Computed properties of Hg2BiI (P3m1)

This crystal was modelled from Hg2AsCl (P3m1; itself a randomly generated crystal) by replacing Cl by I, then replacing As by Bi.

How was it computed?
The geometry is from PBEsol (VASP, 450 eV cutoff) under symmetry constraints. Single-point runs followed with r2SCAN (VASP). Values from the machine-learned potential SevenNet-0 follow a separate relaxation.

Computing times, on virtual CPUs of a shared server
Method | k-points | One run
PBEsol (VASP) | 11×11×5 | 3.8 min on 1 CPU
r2SCAN (VASP) | 11×11×5 | 12 min on 1 CPU
SevenNet-0 | n/a | under 1 s on 1 CPU
One run is the wall time to compute the 4-atom cell from scratch, at fixed geometry with those k-points, plus any analysis of its bands, orbitals and charges, which differs between methods.

A machine-learned potential finds that this structure, once disturbed, distorts and gains at least 55 meV per atom. The density of states is a broadened average over interpolated bands, and can be 20% or more from the value at the Fermi level itself. The formation energy's elemental references include the I2 molecule. The Fermi velocity is from interpolated bands, which at times puts it 10 to 20% too low.

What does the calculation predict?
Formation energy (eV/atom): PBEsol gives −0.082, SevenNet-0 gives −0.074
Volume per atom (Å³): PBEsol gives 33.70, SevenNet-0 gives 35.66
Density of states at E_F (states/eV per atom): PBEsol gives 0.44, r2SCAN gives 0.40
Mean Fermi velocity (10⁵ m/s): PBEsol gives 6.1, r2SCAN gives 6.6

It has no band gap in PBEsol.

What is known of its stability?
At 0 K, SevenNet-0 finds it unstable against strain.

Where are the atoms?
The crystal is trigonal (P3m1). Its primitive cell in JSON:
{"lattice_angstrom": [[4.3926, 0.0, 0.0], [-2.1963, 3.8041, 0.0], [0.0, 0.0, 8.0664]], "species": ["I", "Bi", "Hg", "Hg"], "fractional": [[0.0, 0.0, 0.0021], [0.3333, 0.6667, 0.4533], [0.0, 0.0, 0.6466], [0.6667, 0.3333, 0.2466]]}